Relaxed surfaces of RuPt4Ni2Ag2 (P-3m1)

Miller indices refer to the conventional cell with roughly a = 2.8 Å, c = 19.9 Å. A slab's termination, or an adsorbate's site, needn't be the most stable one. Unless it was free, the lattice is the bulk crystal's, which may come from another functional.

A (0001) slab (2 Ag, 2 Ni, 4 Pt and 1 Ru atoms, net moment 2.3 μB), relaxed in RPBE:
9
Lattice="2.7852 0 0 -1.3926 2.4121 0 0 0 32.2927" pbc="T T F"
Ag 1.393 0.804 7.199
Pt 0 0 9.7
Ni 0 1.608 11.802
Pt 1.393 0.804 13.914
Ru 0 0 16.146
Pt 0 1.608 18.378
Ni 1.393 0.804 20.49
Pt 0 0 22.593
Ag 0 1.608 25.094

A (0001) slab with O added as an adsorbate (14 Ag, 14 Ni, 1 O, 28 Pt and 7 Ru atoms, net moment 14.9 μB), relaxed in RPBE with the first 35 atoms held:
64
Lattice="-1.3926 7.2363 0 -6.9631 2.4121 0 0 0 32.2927" pbc="T T F"
Ag -1.393 0.804 5.949
Ag -5.57 3.216 5.949
Ag -2.785 3.216 5.949
Ag -6.963 5.628 5.949
Ag -4.178 5.628 5.949
Ag -1.393 5.628 5.949
Ag -5.57 8.04 5.949
Pt 0 0 8.45
Pt -4.178 2.412 8.45
Pt -1.393 2.412 8.45
Pt -5.57 4.824 8.45
Pt -2.785 4.824 8.45
Pt -6.963 7.236 8.45
Pt -4.178 7.236 8.45
Ni -2.785 1.608 10.552
Ni -6.963 4.02 10.552
Ni -4.178 4.02 10.552
Ni -1.393 4.02 10.552
Ni -5.57 6.432 10.552
Ni -2.785 6.432 10.552
Ni -6.963 8.844 10.552
Pt -1.393 0.804 12.664
Pt -5.57 3.216 12.664
Pt -2.785 3.216 12.664
Pt -6.963 5.628 12.664
Pt -4.178 5.628 12.664
Pt -1.393 5.628 12.664
Pt -5.57 8.04 12.664
Ru 0 0 14.896
Ru -4.178 2.412 14.896
Ru -1.393 2.412 14.896
Ru -5.57 4.824 14.896
Ru -2.785 4.824 14.896
Ru -6.963 7.236 14.896
Ru -4.178 7.236 14.896
Pt -2.785 1.609 17.129
Pt -6.963 4.02 17.13
Pt -4.177 4.017 17.135
Pt -1.39 4.023 17.135
Pt -5.57 6.432 17.129
Pt -2.789 6.433 17.135
Pt -6.964 8.844 17.129
Ni -2.753 3.216 19.25
Ni -4.194 5.6 19.25
Ni -1.409 5.656 19.25
Ni -5.57 8.04 19.227
Ni -1.365 0.82 19.256
Ni -5.598 3.232 19.256
Ni -6.963 5.596 19.256
Pt -4.178 2.41 21.314
Pt -6.961 7.237 21.314
Pt -4.18 7.238 21.314
Pt -6.951 2.411 21.397
Pt -1.4 2.402 21.397
Pt -5.576 4.835 21.397
Pt -2.785 4.824 21.351
Ag -2.748 1.632 23.848
Ag -4.17 4.014 23.813
Ag -1.391 4.03 23.813
Ag -5.568 6.388 23.848
Ag -2.795 6.429 23.813
Ag -7.003 8.865 23.848
Ag -6.963 4.02 23.882
O -5.57 8.04 25.249

A (0001) slab with O added as an adsorbate (14 Ag, 14 Ni, 1 O, 28 Pt and 7 Ru atoms, net moment 15 μB), relaxed in RPBE with the first 35 atoms held:
64
Lattice="-1.3926 7.2363 0 -6.9631 2.4121 0 0 0 32.2927" pbc="T T F"
Ag -1.393 0.804 5.949
Ag -5.57 3.216 5.949
Ag -2.785 3.216 5.949
Ag -6.963 5.628 5.949
Ag -4.178 5.628 5.949
Ag -1.393 5.628 5.949
Ag -5.57 8.04 5.949
Pt 0 0 8.45
Pt -4.178 2.412 8.45
Pt -1.393 2.412 8.45
Pt -5.57 4.824 8.45
Pt -2.785 4.824 8.45
Pt -6.963 7.236 8.45
Pt -4.178 7.236 8.45
Ni -2.785 1.608 10.552
Ni -6.963 4.02 10.552
Ni -4.178 4.02 10.552
Ni -1.393 4.02 10.552
Ni -5.57 6.432 10.552
Ni -2.785 6.432 10.552
Ni -6.963 8.844 10.552
Pt -1.393 0.804 12.664
Pt -5.57 3.216 12.664
Pt -2.785 3.216 12.664
Pt -6.963 5.628 12.664
Pt -4.178 5.628 12.664
Pt -1.393 5.628 12.664
Pt -5.57 8.04 12.664
Ru 0 0 14.896
Ru -4.178 2.412 14.896
Ru -1.393 2.412 14.896
Ru -5.57 4.824 14.896
Ru -2.785 4.824 14.896
Ru -6.963 7.236 14.896
Ru -4.178 7.236 14.896
Pt -2.786 1.608 17.128
Pt -6.962 4.019 17.133
Pt -4.178 4.02 17.128
Pt -1.393 4.02 17.128
Pt -5.57 6.432 17.132
Pt -2.784 6.434 17.133
Pt -6.965 8.844 17.133
Ni -1.412 0.822 19.246
Ni -5.545 3.225 19.246
Ni -6.966 5.632 19.248
Ni -4.18 5.624 19.248
Ni -1.398 5.602 19.246
Ni -5.566 8.041 19.248
Ni -2.785 3.216 19.252
Pt 0 0 21.317
Pt -4.181 2.404 21.358
Pt -1.384 2.413 21.358
Pt -5.581 4.819 21.353
Pt -2.791 4.831 21.358
Pt -6.962 7.248 21.353
Pt -4.168 7.23 21.353
Ag -2.784 1.61 23.806
Ag -4.177 4.018 23.806
Ag -1.395 4.02 23.806
Ag -5.57 6.432 23.779
Ag -6.965 4.05 23.917
Ag -2.81 6.415 23.917
Ag -6.936 8.831 23.917
O 0 0 25.346

A (0001) slab with O2H added as an adsorbate (14 Ag, 1 H, 14 Ni, 2 O, 28 Pt and 7 Ru atoms, net moment 14.6 μB), relaxed in RPBE with the first 35 atoms held:
66
Lattice="-1.3926 7.2363 0 -6.9631 2.4121 0 0 0 32.2927" pbc="T T F"
Ag -1.393 0.804 5.949
Ag -5.57 3.216 5.949
Ag -2.785 3.216 5.949
Ag -6.963 5.628 5.949
Ag -4.178 5.628 5.949
Ag -1.393 5.628 5.949
Ag -5.57 8.04 5.949
Pt 0 0 8.45
Pt -4.178 2.412 8.45
Pt -1.393 2.412 8.45
Pt -5.57 4.824 8.45
Pt -2.785 4.824 8.45
Pt -6.963 7.236 8.45
Pt -4.178 7.236 8.45
Ni -2.785 1.608 10.552
Ni -6.963 4.02 10.552
Ni -4.178 4.02 10.552
Ni -1.393 4.02 10.552
Ni -5.57 6.432 10.552
Ni -2.785 6.432 10.552
Ni -6.963 8.844 10.552
Pt -1.393 0.804 12.664
Pt -5.57 3.216 12.664
Pt -2.785 3.216 12.664
Pt -6.963 5.628 12.664
Pt -4.178 5.628 12.664
Pt -1.393 5.628 12.664
Pt -5.57 8.04 12.664
Ru 0 0 14.896
Ru -4.178 2.412 14.896
Ru -1.393 2.412 14.896
Ru -5.57 4.824 14.896
Ru -2.785 4.824 14.896
Ru -6.963 7.236 14.896
Ru -4.178 7.236 14.896
Pt -2.787 1.608 17.128
Pt -6.962 4.022 17.133
Pt -4.176 4.019 17.129
Pt -1.392 4.019 17.126
Pt -5.571 6.431 17.129
Pt -2.784 6.434 17.128
Pt -6.966 8.844 17.131
Ni -1.39 0.813 19.24
Ni -5.56 3.22 19.242
Ni -2.775 3.197 19.248
Ni -4.187 5.621 19.237
Ni -1.396 5.618 19.245
Ni -5.581 8.045 19.241
Ni -6.965 5.647 19.255
Pt -6.962 2.414 21.338
Pt -2.787 4.817 21.331
Pt -4.182 7.237 21.321
Pt -4.184 2.412 21.36
Pt -1.384 2.407 21.366
Pt -5.574 4.819 21.356
Pt -6.966 7.248 21.368
Ag -2.796 1.594 23.804
Ag -4.166 4.025 23.83
Ag -1.404 4.008 23.824
Ag -5.582 6.432 23.802
Ag -2.816 6.418 23.761
Ag -6.987 4.019 23.877
Ag -6.98 8.819 23.891
O -6.231 2.844 25.778
O -4.993 3.437 26.351
H -5.38 4.129 26.922
